Relaxed structures from a DFT study of randomly placed Al atoms on Cu sites in Cu (Fm-3m); 2.9 per 100 lattice sites

They can include metastable forms, forms that only their symmetry keeps from distorting, and reference structures, such as a clean host or a free molecule. Many lattices were held, and may come from another functional. Learned potentials proposed many of the starting structures, and made any amorphous part.

A periodic cell (6 Al and 202 Cu atoms), relaxed in PBEsol with the lattice free:
208
Lattice="3.572 -8.8777 8.921 3.5792 -7.116 -10.722 12.5539 5.3486 0.0012" pbc="T T T"
Cu 3.589 -7.106 -10.715
Cu 5.376 -7.095 -8.917
Cu 7.175 -5.282 -8.899
Cu 10.756 -5.321 -8.92
Cu 8.977 -3.533 -8.921
Cu 12.543 -3.529 -8.926
Cu 16.145 -3.532 -8.931
Cu 14.351 -1.757 -8.924
Cu 5.35 -8.899 -7.125
Cu 8.972 -8.898 -7.128
Cu 3.582 -7.114 -7.144
Cu 7.169 -7.103 -7.124
Cu 10.749 -7.11 -7.142
Cu 5.377 -5.326 -7.141
Cu 8.97 -5.324 -7.14
Cu 12.532 -5.326 -7.132
Cu 16.134 -5.335 -7.13
Cu 7.176 -3.539 -7.136
Cu 10.758 -3.543 -7.141
Cu 14.341 -3.538 -7.134
Cu 12.544 -1.768 -7.145
Cu 14.337 0.012 -7.147
Cu 5.362 -10.68 -5.355
Cu 8.954 -10.672 -5.365
Cu 7.162 -8.897 -5.362
Cu 10.75 -8.89 -5.357
Cu 5.374 -7.113 -5.362
Cu 8.962 -7.11 -5.359
Cu 12.537 -7.108 -5.356
Cu 16.12 -7.108 -5.358
Cu 3.589 -5.343 -5.382
Cu 7.173 -5.329 -5.364
Cu 10.749 -5.329 -5.358
Cu 14.333 -5.327 -5.355
Cu 5.385 -3.555 -5.372
Cu 8.966 -3.55 -5.363
Cu 12.539 -3.548 -5.36
Cu 16.126 -3.548 -5.356
Cu 7.183 -1.77 -5.369
Cu 10.75 -1.771 -5.364
Cu 14.333 -1.775 -5.368
Cu 12.525 0.01 -5.377
Cu 8.944 -12.429 -3.589
Cu 7.157 -10.666 -3.582
Cu 10.741 -10.659 -3.58
Cu 14.335 -10.64 -3.583
Cu 5.371 -8.892 -3.582
Cu 8.952 -8.89 -3.581
Cu 12.538 -8.881 -3.576
Cu 16.127 -8.872 -3.577
Cu 3.587 -7.125 -3.582
Cu 7.167 -7.115 -3.585
Cu 10.746 -7.108 -3.576
Cu 14.33 -7.102 -3.577
Cu 17.916 -7.095 -3.578
Cu 5.388 -5.34 -3.587
Cu 8.955 -5.334 -3.58
Cu 12.539 -5.325 -3.578
Cu 16.123 -5.322 -3.576
Cu 3.598 -3.577 -3.617
Cu 7.174 -3.556 -3.584
Cu 10.742 -3.556 -3.578
Cu 14.332 -3.55 -3.577
Cu 5.401 -1.778 -3.604
Cu 8.961 -1.773 -3.58
Cu 12.522 -1.783 -3.58
Cu 7.182 0.003 -3.592
Cu 10.744 0.007 -3.578
Al 14.325 0.011 -3.581
Cu 12.521 1.8 -3.581
Al 3.579 -1.839 -1.856
Cu 8.921 -14.171 -1.793
Cu 7.145 -12.425 -1.791
Cu 10.742 -12.42 -1.792
Cu 14.344 -12.398 -1.786
Cu 5.363 -10.659 -1.794
Cu 8.949 -10.66 -1.792
Cu 12.538 -10.649 -1.792
Cu 16.133 -10.635 -1.793
Cu 7.162 -8.888 -1.796
Cu 10.743 -8.884 -1.794
Cu 14.332 -8.872 -1.793
Cu 17.924 -8.865 -1.788
Cu 5.378 -7.114 -1.798
Cu 8.956 -7.112 -1.796
Cu 12.537 -7.1 -1.795
Cu 16.126 -7.094 -1.792
Cu 3.589 -5.348 -1.793
Cu 7.173 -5.341 -1.797
Cu 10.742 -5.328 -1.795
Cu 14.331 -5.32 -1.796
Cu 1.761 -3.567 -1.785
Cu 5.397 -3.575 -1.797
Cu 8.948 -3.553 -1.794
Cu 12.535 -3.55 -1.793
Cu 16.129 -3.54 -1.794
Cu 7.169 -1.776 -1.794
Cu 10.74 -1.783 -1.795
Cu 14.331 -1.78 -1.787
Cu 5.373 0.003 -1.806
Cu 8.97 -0.003 -1.791
Cu 12.517 0 -1.783
Cu 10.76 1.797 -1.789
Cu 12.549 3.58 -1.785
Cu 7.153 -14.204 0.002
Cu 8.943 -12.418 0.002
Cu 7.153 -10.652 -0.004
Cu 10.744 -10.651 -0.005
Cu 14.334 -10.633 -0.007
Cu 5.368 -8.881 -0.01
Cu 8.955 -8.881 -0.008
Cu 12.533 -8.87 -0.013
Cu 16.125 -8.865 -0.008
Cu 3.577 -7.109 -0.014
Cu 7.167 -7.112 -0.008
Cu 10.745 -7.098 -0.01
Cu 14.329 -7.09 -0.013
Cu 17.914 -7.084 -0.004
Cu 5.383 -5.343 -0.005
Cu 8.954 -5.328 -0.008
Cu 12.535 -5.317 -0.013
Cu 16.124 -5.309 -0.012
Cu 3.577 -3.597 -0.005
Cu 7.16 -3.552 -0.007
Cu 10.739 -3.548 -0.007
Cu 14.331 -3.541 -0.012
Cu 1.804 -1.764 0.001
Cu 5.359 -1.771 -0.002
Cu 8.948 -1.775 -0.004
Cu 12.532 -1.776 -0.01
Cu 7.166 0 0.007
Cu 10.741 -0.006 -0.011
Cu 14.326 -0.002 -0.006
Al 3.587 0.135 0.002
Cu 5.408 1.832 0.017
Cu 8.964 1.793 0.002
Cu 12.554 1.792 -0.011
Cu 10.766 3.589 -0.003
Cu 7.152 -12.428 1.78
Cu 5.359 -10.652 1.772
Cu 8.953 -10.649 1.78
Cu 12.544 -10.644 1.773
Cu 7.161 -8.878 1.778
Cu 10.751 -8.871 1.774
Cu 14.325 -8.863 1.77
Cu 5.369 -7.105 1.775
Cu 8.962 -7.1 1.777
Cu 12.539 -7.088 1.772
Cu 16.117 -7.084 1.769
Cu 3.571 -5.348 1.783
Cu 7.172 -5.333 1.779
Cu 10.748 -5.315 1.775
Cu 14.327 -5.308 1.767
Cu 1.768 -3.582 1.784
Cu 5.387 -3.578 1.783
Cu 8.949 -3.546 1.78
Cu 12.537 -3.538 1.774
Cu 16.127 -3.53 1.77
Cu 7.16 -1.777 1.785
Cu 10.742 -1.775 1.78
Cu 14.333 -1.767 1.774
Cu 5.385 0.016 1.804
Cu 8.942 -0.004 1.789
Cu 12.543 -0.012 1.783
Al 10.762 1.79 1.792
Al 3.58 -1.836 1.85
Cu 17.902 -7.077 3.541
Cu 16.111 -5.303 3.547
Cu 7.156 -10.653 3.551
Cu 5.361 -8.875 3.553
Cu 8.96 -8.871 3.553
Cu 12.544 -8.866 3.555
Cu 3.572 -7.104 3.564
Cu 7.161 -7.095 3.554
Cu 10.756 -7.086 3.553
Cu 14.329 -7.081 3.553
Cu 5.374 -5.333 3.567
Cu 8.961 -5.316 3.559
Cu 12.546 -5.303 3.555
Cu 3.574 -3.59 3.598
Cu 7.166 -3.551 3.565
Cu 10.748 -3.534 3.559
Cu 14.334 -3.528 3.557
Cu 8.952 -1.77 3.572
Cu 12.541 -1.766 3.569
Cu 10.747 -0.004 3.586
Cu 14.328 0.005 3.573
Cu 5.337 -10.654 5.32
Cu 7.16 -8.865 5.319
Cu 5.366 -7.096 5.342
Cu 8.95 -7.088 5.324
Cu 12.559 -7.082 5.332
Cu 7.168 -5.31 5.337
Cu 10.757 -5.295 5.332
Cu 14.334 -5.296 5.345
Cu 8.958 -3.537 5.349
Cu 12.546 -3.528 5.349
Cu 16.126 -3.525 5.344
Cu 3.573 -5.338 5.359
Cu 10.75 -1.766 5.36
Cu 14.337 -1.756 5.353
Cu 5.367 -8.86 7.121
Cu 3.576 -7.095 7.138
Al 10.753 -7.079 7.121
Cu 7.161 -7.048 7.105
Cu 8.956 -5.289 7.13
Cu 12.56 -5.288 7.134
Cu 14.346 -3.517 7.138

A periodic cell (6 Al and 202 Cu atoms), relaxed in PBEsol with the lattice free:
208
Lattice="3.5553 -7.143 -10.7208 -10.7007 3.5665 -7.1553 7.1354 10.7206 -3.5694" pbc="T T T"
Cu -3.568 1.782 -19.651
Cu -1.793 3.57 -19.649
Cu -0.02 5.362 -19.647
Cu -5.364 -1.791 -17.867
Cu -3.577 -0.006 -17.863
Cu -1.797 1.779 -17.864
Cu -3.577 3.568 -17.873
Cu -0.017 3.567 -17.863
Cu -1.8 5.356 -17.87
Cu 1.766 5.359 -17.857
Cu 5.347 5.358 -17.853
Cu -0.02 7.144 -17.87
Cu -5.37 -3.579 -16.075
Cu -7.148 -1.792 -16.09
Cu -3.586 -1.792 -16.073
Cu -5.364 -0.004 -16.088
Cu -1.804 -0.004 -16.071
Cu 1.78 -0.006 -16.069
Cu -3.582 1.784 -16.086
Cu -0.015 1.785 -16.077
Cu 3.57 1.783 -16.073
Cu -1.8 3.567 -16.091
Cu 1.777 3.571 -16.081
Cu 5.347 3.57 -16.078
Cu -3.582 5.354 -16.095
Cu -0.018 5.353 -16.089
Cu 3.564 5.356 -16.085
Cu -1.804 7.141 -16.093
Cu 1.773 7.142 -16.094
Cu -0.018 8.931 -16.097
Cu -3.578 -3.577 -14.295
Cu -0.004 -3.571 -14.284
Cu -5.369 -1.791 -14.301
Cu -1.791 -1.783 -14.29
Cu 1.779 -1.782 -14.283
Cu -7.15 -0.003 -14.315
Cu -3.582 0.001 -14.302
Cu -0.004 0.006 -14.297
Cu 3.567 0.001 -14.289
Cu -5.365 1.787 -14.312
Cu -1.793 1.789 -14.305
Cu 1.782 1.79 -14.304
Cu 5.35 1.785 -14.289
Cu -3.583 3.572 -14.312
Cu -0.007 3.572 -14.307
Cu 3.569 3.573 -14.3
Cu 7.125 3.575 -14.29
Cu 10.688 3.576 -14.285
Cu -1.8 5.346 -14.314
Cu 1.778 5.351 -14.31
Cu 5.348 5.359 -14.298
Cu -3.583 7.138 -14.314
Cu -0.021 7.137 -14.321
Cu 3.573 7.141 -14.311
Cu -1.799 8.935 -14.317
Cu 1.771 8.931 -14.327
Cu -0.008 -5.363 -12.503
Cu -1.783 -3.573 -12.516
Cu 1.776 -3.57 -12.501
Cu -3.57 -1.792 -12.528
Cu -0.003 -1.781 -12.51
Cu 3.562 -1.779 -12.5
Cu -5.369 0.002 -12.536
Cu -1.779 0.009 -12.522
Cu 1.778 0.008 -12.513
Cu 5.348 0.001 -12.503
Cu -7.143 1.786 -12.531
Cu -3.577 1.796 -12.53
Cu 0.002 1.795 -12.519
Cu 3.564 1.788 -12.512
Cu 7.127 1.789 -12.502
Cu -5.366 3.573 -12.527
Cu -1.791 3.567 -12.528
Cu 1.785 3.571 -12.519
Cu 5.348 3.572 -12.509
Cu 8.903 3.578 -12.501
Cu -0.013 5.348 -12.521
Cu -3.579 5.351 -12.523
Cu 3.572 5.354 -12.513
Cu 7.126 5.36 -12.507
Cu -5.352 7.14 -12.519
Cu -1.8 7.133 -12.54
Al 1.774 7.148 -12.518
Cu 5.353 7.144 -12.511
Cu -3.591 8.934 -12.538
Cu -0.008 8.945 -12.54
Cu -1.798 10.749 -12.542
Al -1.799 8.983 -10.784
Cu 1.774 -5.361 -10.72
Cu -0.004 -3.578 -10.728
Cu 3.557 -3.57 -10.72
Cu -1.776 -1.79 -10.731
Cu 1.775 -1.783 -10.725
Cu 5.343 -1.785 -10.719
Cu -7.149 0.005 -10.748
Al -3.569 0.005 -10.734
Cu 0.001 0.008 -10.728
Cu 3.559 0.003 -10.725
Cu -8.926 1.794 -10.746
Cu -5.369 1.796 -10.744
Cu -1.776 1.806 -10.735
Cu 1.784 1.791 -10.727
Cu 5.344 1.787 -10.725
Cu -7.144 3.574 -10.731
Cu -3.579 3.575 -10.736
Cu 0.008 3.574 -10.729
Cu 3.568 3.573 -10.726
Cu 7.123 3.576 -10.721
Cu -1.789 5.334 -10.735
Cu -5.36 5.355 -10.732
Cu 1.783 5.353 -10.723
Cu 5.347 5.36 -10.721
Cu 8.904 5.363 -10.721
Cu -3.561 7.133 -10.725
Cu -0.03 7.14 -10.717
Cu 3.571 7.144 -10.714
Cu 7.129 7.148 -10.723
Cu -5.345 8.925 -10.721
Cu 1.774 8.933 -10.711
Cu -3.59 10.732 -10.723
Cu -0.003 10.73 -10.717
Cu -1.795 12.508 -10.717
Cu -7.149 1.788 -8.95
Cu 1.772 -3.574 -8.941
Cu -3.561 -1.79 -8.937
Cu -0.004 -1.789 -8.944
Cu 3.557 -1.785 -8.943
Cu -5.363 -0.002 -8.948
Cu -1.773 0.008 -8.936
Cu 1.778 0.003 -8.943
Cu 5.34 0 -8.942
Cu -3.564 1.803 -8.945
Cu 0.004 1.797 -8.94
Cu 3.568 1.786 -8.944
Cu -8.92 3.567 -8.938
Cu -5.365 3.574 -8.943
Cu -1.783 3.575 -8.933
Cu 1.796 3.568 -8.935
Cu 5.344 3.574 -8.94
Cu -3.589 5.334 -8.929
Cu 0.02 5.339 -8.929
Cu -7.133 5.354 -8.93
Cu 3.565 5.359 -8.936
Cu 7.123 5.367 -8.937
Cu -5.35 7.135 -8.932
Al -1.792 7.073 -8.864
Cu 1.78 7.143 -8.928
Cu 5.347 7.151 -8.934
Cu -3.559 8.922 -8.927
Cu -0.022 8.926 -8.925
Cu 3.564 8.927 -8.93
Cu -1.794 10.73 -8.918
Cu 1.784 10.711 -8.914
Cu -0.005 12.504 -8.915
Cu -1.783 -1.791 -7.153
Cu 1.776 -1.785 -7.16
Cu 0.001 -0.004 -7.157
Cu 3.558 0.002 -7.16
Cu -1.786 1.793 -7.151
Cu 1.792 1.789 -7.156
Cu 5.34 1.786 -7.156
Cu 5.342 5.364 -7.158
Cu 7.125 7.159 -7.156
Cu -3.561 -0.008 -7.147
Al -5.346 1.791 -7.145
Cu -7.149 3.572 -7.14
Cu -3.566 3.581 -7.132
Cu 0.012 3.578 -7.143
Cu 3.573 3.574 -7.149
Cu -1.777 5.329 -7.106
Cu -5.361 5.35 -7.134
Cu 1.8 5.353 -7.139
Cu -3.587 7.13 -7.119
Cu 0.023 7.134 -7.121
Cu 3.567 7.146 -7.146
Cu -1.785 8.927 -7.12
Cu 1.788 8.926 -7.137
Cu 5.346 8.934 -7.145
Cu 0.001 10.711 -7.139
Cu 3.571 10.712 -7.138
Cu 1.772 -3.564 -5.373
Cu -0.006 -1.784 -5.369
Cu -1.789 -0.009 -5.359
Cu 1.789 -0.001 -5.368
Al 0.003 1.788 -5.353
Cu 3.567 1.79 -5.363
Cu 1.803 3.58 -5.35
Cu 3.582 5.361 -5.354
Cu 5.346 7.154 -5.362
Cu 3.57 8.93 -5.353
Cu 7.125 8.941 -5.358
Cu 5.349 10.716 -5.351
Cu -3.558 1.784 -5.343
Cu -5.351 3.575 -5.341
Cu -1.784 3.573 -5.335
Cu -3.571 5.357 -5.34
Cu 0.017 5.355 -5.341
Cu 1.802 7.138 -5.346
Cu -0.002 -0.006 -3.565
Cu -1.784 1.78 -3.55
Cu 1.792 1.789 -3.559
Cu 0.009 3.581 -3.551
Cu 3.575 3.575 -3.564
Cu 1.8 5.359 -3.559
Cu 3.58 7.145 -3.563
Cu 5.346 8.939 -3.564
Cu 0.004 1.784 -1.775
Cu 1.792 3.574 -1.775

A periodic cell (6 Al and 202 Cu atoms), relaxed in PBEsol with the lattice free:
208
Lattice="-0.0037 7.118 10.7019 -0.0019 -10.6676 7.1284 14.3648 -0.0006 -0.0046" pbc="T T T"
Al 3.654 -1.777 1.72
Cu 7.189 -1.777 1.778
Cu 10.755 -1.78 1.77
Cu 14.354 -1.781 1.759
Cu 1.794 -0.006 1.777
Cu 5.417 0.019 1.777
Cu 8.974 0.003 1.781
Cu 12.559 0.008 1.77
Cu 1.805 -5.331 3.57
Cu 5.397 -5.33 3.563
Cu 12.55 -5.329 3.573
Cu 3.6 -3.551 3.569
Cu 7.189 -3.559 3.566
Cu 10.751 -3.565 3.567
Cu 14.355 -3.591 3.572
Al 1.74 -1.779 3.63
Cu 5.413 -1.778 3.575
Cu 8.97 -1.777 3.568
Al 12.562 -1.784 3.57
Cu 3.596 -0.006 3.571
Cu 7.191 0.004 3.57
Cu 10.755 0.01 3.568
Cu 14.35 0.032 3.573
Cu 1.799 1.776 3.567
Cu 5.396 1.773 3.571
Cu 8.975 1.784 3.571
Cu 12.551 1.784 3.569
Cu 5.397 -7.107 5.346
Cu 8.97 -7.113 5.346
Cu 7.185 -5.335 5.349
Cu 5.393 0 5.349
Cu 1.801 -7.095 5.366
Cu 12.555 -7.11 5.352
Cu 3.602 -5.332 5.357
Cu 10.757 -5.336 5.353
Cu 14.358 -5.339 5.364
Cu 1.794 -3.577 5.381
Cu 5.394 -3.556 5.351
Cu 8.969 -3.558 5.354
Cu 12.553 -3.569 5.371
Cu 3.602 -1.778 5.373
Cu 7.188 -1.777 5.354
Cu 10.754 -1.778 5.365
Cu 14.34 -1.779 5.399
Cu 1.788 0.025 5.376
Cu 8.974 0.004 5.353
Cu 12.555 0.016 5.372
Cu 3.597 1.776 5.356
Cu 7.185 1.78 5.35
Cu 10.765 1.785 5.355
Cu 14.353 1.788 5.362
Cu 1.795 3.545 5.365
Cu 5.393 3.554 5.353
Cu 12.558 3.561 5.353
Cu 10.761 -10.667 7.124
Cu 1.797 -8.894 7.126
Cu 5.404 -8.885 7.122
Cu 8.973 -8.887 7.126
Cu 12.553 -8.889 7.123
Cu 3.604 -7.118 7.134
Cu 7.184 -7.112 7.131
Cu 10.76 -7.114 7.129
Cu 14.356 -7.118 7.129
Cu 1.801 -5.343 7.144
Cu 5.398 -5.338 7.133
Cu 8.968 -5.338 7.134
Cu 12.551 -5.345 7.134
Cu 3.603 -3.56 7.137
Cu 7.181 -3.559 7.133
Cu 10.757 -3.563 7.136
Cu 14.355 -3.566 7.142
Cu 1.798 -1.774 7.142
Cu 5.397 -1.776 7.133
Cu 8.969 -1.779 7.136
Cu 12.546 -1.776 7.15
Cu 3.599 0.005 7.131
Cu 7.183 0.003 7.127
Cu 10.759 0.007 7.136
Cu 14.355 0.012 7.142
Cu 1.796 1.789 7.144
Cu 5.395 1.779 7.129
Cu 8.972 1.785 7.13
Cu 12.554 1.792 7.141
Cu 3.599 3.56 7.136
Cu 7.187 3.56 7.127
Cu 10.763 3.566 7.132
Cu 14.355 3.565 7.136
Cu 3.597 -8.896 8.908
Cu 7.191 -8.883 8.915
Cu 10.761 -8.888 8.91
Cu 14.357 -8.893 8.901
Cu 1.797 -7.135 8.902
Cu 5.393 -7.121 8.914
Cu 8.973 -7.109 8.916
Cu 12.556 -7.12 8.908
Cu 3.608 -5.344 8.906
Cu 7.178 -5.338 8.916
Cu 10.763 -5.339 8.914
Cu 14.349 -5.344 8.901
Cu 5.392 -3.556 8.914
Cu 8.966 -3.562 8.914
Cu 12.556 -3.563 8.907
Cu 1.799 -3.55 8.903
Cu 3.599 -1.773 8.91
Cu 7.182 -1.777 8.914
Cu 10.756 -1.78 8.911
Cu 14.359 -1.777 8.903
Cu 1.8 0.006 8.908
Cu 5.394 0.004 8.909
Cu 8.967 0.004 8.908
Cu 12.555 0.008 8.904
Cu 3.599 1.779 8.905
Cu 7.186 1.78 8.906
Cu 10.759 1.788 8.909
Cu 14.359 1.791 8.908
Cu 1.796 3.565 8.909
Cu 5.4 3.554 8.903
Cu 8.972 3.563 8.907
Cu 12.556 3.569 8.913
Cu 3.604 5.339 8.905
Cu 7.194 5.341 8.899
Cu 10.759 5.343 8.914
Cu 14.354 5.34 8.911
Cu 3.605 -7.129 10.696
Cu 7.18 -7.11 10.698
Cu 10.765 -7.109 10.695
Cu 14.348 -7.13 10.691
Al 1.794 -5.343 10.69
Cu 5.391 -5.335 10.696
Cu 8.97 -5.332 10.695
Cu 12.559 -5.337 10.69
Cu 7.177 -3.554 10.696
Cu 10.765 -3.558 10.689
Cu 3.603 -3.546 10.694
Cu 14.352 -3.548 10.685
Cu 1.797 -1.77 10.685
Cu 5.392 -1.768 10.695
Cu 8.97 -1.779 10.693
Cu 12.556 -1.782 10.673
Cu 0.003 0.008 10.675
Cu 3.594 0.011 10.688
Cu 7.184 0.004 10.691
Cu 10.752 0.006 10.678
Cu 1.796 1.789 10.683
Cu 5.397 1.778 10.685
Cu 8.97 1.783 10.687
Cu 12.557 1.794 10.674
Cu 3.602 3.544 10.671
Cu -0.002 3.563 10.69
Cu 7.189 3.555 10.685
Cu 10.757 3.562 10.691
Cu 1.793 5.338 10.673
Cu 5.426 5.339 10.664
Cu 8.966 5.341 10.693
Cu 12.553 5.336 10.691
Cu 8.973 -7.105 12.477
Cu 3.603 -5.334 12.49
Cu 7.178 -5.33 12.476
Cu 10.767 -5.326 12.473
Cu 14.349 -5.331 12.483
Cu 1.797 -3.553 12.48
Cu 5.388 -3.55 12.478
Cu 8.97 -3.553 12.474
Cu 12.56 -3.555 12.472
Cu 3.6 -1.765 12.469
Cu 7.179 -1.772 12.475
Cu 10.759 -1.786 12.473
Cu 14.359 -1.782 12.461
Cu 1.798 0.023 12.464
Cu 5.389 0.014 12.474
Cu 8.97 0 12.474
Al 12.564 0.011 12.47
Cu 0.005 1.797 12.471
Cu 3.594 1.788 12.472
Cu 7.188 1.778 12.474
Cu 10.75 1.792 12.472
Cu 5.412 3.543 12.473
Cu 1.798 3.57 12.477
Cu 8.964 3.562 12.477
Cu 12.557 3.552 12.467
Cu 1.794 -5.333 14.269
Cu 5.396 -5.33 14.26
Cu 8.975 -5.325 14.252
Cu 12.551 -5.325 14.261
Cu 3.603 -3.554 14.263
Cu 14.348 -3.558 14.261
Cu 7.182 -3.546 14.254
Cu 10.766 -3.548 14.26
Al 1.79 -1.759 14.27
Cu 5.393 -1.765 14.257
Cu 8.971 -1.774 14.257
Cu 12.557 -1.777 14.271
Cu 3.603 0.025 14.262
Cu 7.18 0.005 14.259
Cu 10.752 0.004 14.27
Cu 14.358 0.028 14.276
Cu 8.966 1.78 14.264
Cu 1.793 -3.556 16.049
Cu 12.555 -3.552 16.048
Cu 5.399 -3.542 16.034
Cu 8.971 -3.545 16.039
Cu 3.605 -1.761 16.048
Cu 7.183 -1.765 16.038
Cu 10.761 -1.772 16.044
Cu 14.346 -1.768 16.056
Cu 14.355 -3.55 17.822
Cu 3.602 -3.533 17.805
Cu 7.188 -3.543 17.821
